Relaxed structures: Cu(111) on PbF2(111) (fluorite structure)

The metal film is strained to fit the substrate, and the learned potential PET-MAD placed it. DFT then relaxed the substrate's upper half and the film's two nearest planes, with the rest of the film rigid.

The substrate's slab alone (42 F and 21 Pb atoms), relaxed in r2SCAN+rVV10:
63
Lattice="-10.4134 3.6073 0 -8.3307 -7.2146 0 0 0 27.5901" pbc="T T F"
F -12.498 -4.811 5.5
F -8.332 -4.811 5.5
F -14.58 -1.204 5.5
F -10.415 -1.204 5.5
F -6.25 -1.204 5.5
F -2.084 -1.204 5.5
F -8.332 2.404 5.5
Pb -10.418 -6.015 6.155
Pb -16.666 -2.408 6.155
Pb -12.5 -2.408 6.155
Pb -8.335 -2.408 6.155
Pb -4.17 -2.408 6.155
Pb -10.418 1.2 6.155
Pb -6.252 1.2 6.155
F -14.58 -3.608 7.05
F -10.415 -3.609 7.05
F -6.249 -3.608 7.05
F -12.497 -0.001 7.05
F -8.332 -0.001 7.05
F -4.167 -0.001 7.05
F -0.001 -0.001 7.05
F -10.415 -6.014 8.611
F -16.663 -2.406 8.611
F -12.498 -2.406 8.611
F -8.333 -2.406 8.611
F -4.167 -2.406 8.611
F -10.415 1.201 8.611
F -6.25 1.201 8.611
Pb -14.579 -3.607 9.525
Pb -10.413 -3.607 9.525
Pb -6.248 -3.607 9.525
Pb -12.496 0 9.525
Pb -8.331 0 9.525
Pb -4.165 0 9.525
Pb 0 0 9.525
F -12.493 -4.812 10.436
F -8.334 -4.813 10.445
F -14.58 -1.199 10.438
F -10.415 -1.205 10.44
F -6.251 -1.201 10.436
F -2.084 -1.205 10.438
F -8.329 2.404 10.44
F -14.564 -3.605 11.989
F -10.404 -3.61 11.998
F -6.251 -3.595 11.988
F -12.506 -0.011 12.001
F -8.339 0.016 11.996
F -4.162 -0.001 11.997
F -0.015 -0.004 11.992
Pb -12.507 -4.806 12.891
Pb -8.335 -4.811 12.883
Pb -14.571 -1.196 12.886
Pb -10.413 -1.204 12.896
Pb -6.243 -1.217 12.89
Pb -2.076 -1.187 12.892
Pb -8.325 2.393 12.89
F -10.414 -6.013 13.533
F -16.66 -2.405 13.49
F -12.494 -2.406 13.54
F -8.328 -2.4 13.529
F -4.173 -2.409 13.535
F -6.26 1.213 13.531
F -10.411 1.203 13.551

The substrate's slab alone (42 F and 21 Pb atoms), relaxed in r2SCAN+rVV10:
63
Lattice="-10.4134 3.6073 0 -8.3307 -7.2146 0 0 0 27.5901" pbc="T T F"
F -12.498 -4.811 5.5
F -8.332 -4.811 5.5
F -14.58 -1.204 5.5
F -10.415 -1.204 5.5
F -6.25 -1.204 5.5
F -2.084 -1.204 5.5
F -8.332 2.404 5.5
Pb -10.418 -6.015 6.155
Pb -16.666 -2.408 6.155
Pb -12.5 -2.408 6.155
Pb -8.335 -2.408 6.155
Pb -4.17 -2.408 6.155
Pb -10.418 1.2 6.155
Pb -6.252 1.2 6.155
F -14.58 -3.608 7.05
F -10.415 -3.609 7.05
F -6.249 -3.608 7.05
F -12.497 -0.001 7.05
F -8.332 -0.001 7.05
F -4.167 -0.001 7.05
F -0.001 -0.001 7.05
F -10.415 -6.014 8.611
F -16.663 -2.406 8.611
F -12.498 -2.406 8.611
F -8.333 -2.406 8.611
F -4.167 -2.406 8.611
F -10.415 1.201 8.611
F -6.25 1.201 8.611
Pb -14.579 -3.607 9.525
Pb -10.413 -3.607 9.525
Pb -6.248 -3.607 9.525
Pb -12.496 0 9.525
Pb -8.331 0 9.525
Pb -4.165 0 9.525
Pb 0 0 9.525
F -12.498 -4.811 10.438
F -8.333 -4.811 10.438
F -14.581 -1.204 10.438
F -10.415 -1.204 10.438
F -6.25 -1.204 10.438
F -2.085 -1.204 10.438
F -8.333 2.403 10.438
F -14.582 -3.61 11.998
F -10.416 -3.61 11.998
F -6.251 -3.61 11.998
F -12.499 -0.003 11.998
F -8.333 -0.003 11.998
F -4.168 -0.003 11.998
F -0.003 -0.003 11.998
Pb -12.5 -4.812 12.891
Pb -8.335 -4.812 12.891
Pb -14.583 -1.204 12.891
Pb -10.417 -1.204 12.891
Pb -6.252 -1.204 12.891
Pb -2.087 -1.204 12.891
Pb -8.335 2.403 12.891
F -10.417 -6.015 13.55
F -16.665 -2.408 13.55
F -12.499 -2.408 13.55
F -8.334 -2.408 13.55
F -4.169 -2.408 13.55
F -10.417 1.199 13.55
F -6.251 1.199 13.55

The strained film alone (76 Cu atoms), relaxed in r2SCAN+rVV10:
76
Lattice="-10.4134 3.6073 0 -8.3307 -7.2146 0 0 0 27.5901" pbc="T T F"
Cu -7.688 -5.856 15.844
Cu -11.963 -4.907 15.844
Cu -9.552 -4.147 15.844
Cu -16.238 -3.958 15.844
Cu -7.14 -3.388 15.844
Cu -13.826 -3.198 15.844
Cu -4.729 -2.629 15.844
Cu -11.415 -2.439 15.844
Cu -2.317 -1.869 15.844
Cu -9.003 -1.679 15.844
Cu -15.69 -1.489 15.844
Cu -6.592 -0.92 15.844
Cu -13.278 -0.73 15.844
Cu -4.18 -0.16 15.844
Cu -10.867 0.029 15.844
Cu -1.769 0.599 15.844
Cu -8.455 0.789 15.844
Cu -6.044 1.548 15.844
Cu -10.319 2.498 15.844
Cu -8.676 -6.933 17.88
Cu -10.539 -5.224 17.88
Cu -8.127 -4.465 17.88
Cu -14.814 -4.275 17.88
Cu -5.716 -3.705 17.88
Cu -12.402 -3.515 17.88
Cu -9.991 -2.756 17.88
Cu -16.677 -2.566 17.88
Cu -7.579 -1.996 17.88
Cu -14.266 -1.807 17.88
Cu -5.168 -1.237 17.88
Cu -11.854 -1.047 17.88
Cu -2.756 -0.478 17.88
Cu -9.443 -0.288 17.88
Cu -7.031 0.472 17.88
Cu -13.718 0.662 17.88
Cu -4.62 1.231 17.88
Cu -11.306 1.421 17.88
Cu -8.895 2.18 17.88
Cu -9.113 -5.541 19.926
Cu -6.701 -4.782 19.926
Cu -13.388 -4.592 19.926
Cu -10.976 -3.832 19.926
Cu -17.663 -3.642 19.926
Cu -8.565 -3.073 19.926
Cu -15.251 -2.883 19.926
Cu -6.153 -2.313 19.926
Cu -12.84 -2.124 19.926
Cu -3.742 -1.554 19.926
Cu -10.428 -1.364 19.926
Cu -1.33 -0.794 19.926
Cu -8.017 -0.605 19.926
Cu -14.703 -0.415 19.926
Cu -5.605 0.155 19.926
Cu -12.292 0.345 19.926
Cu -3.194 0.914 19.926
Cu -9.88 1.104 19.926
Cu -7.469 1.863 19.926
Cu -7.688 -5.857 21.982
Cu -11.963 -4.908 21.982
Cu -9.551 -4.149 21.982
Cu -16.238 -3.959 21.982
Cu -7.14 -3.389 21.982
Cu -13.826 -3.199 21.982
Cu -4.728 -2.63 21.982
Cu -11.415 -2.44 21.982
Cu -2.317 -1.87 21.982
Cu -9.003 -1.68 21.982
Cu -15.69 -1.491 21.982
Cu -6.592 -0.921 21.982
Cu -13.278 -0.731 21.982
Cu -4.18 -0.162 21.982
Cu -10.867 0.028 21.982
Cu -1.769 0.598 21.982
Cu -8.455 0.788 21.982
Cu -6.044 1.547 21.982
Cu -10.319 2.496 21.982
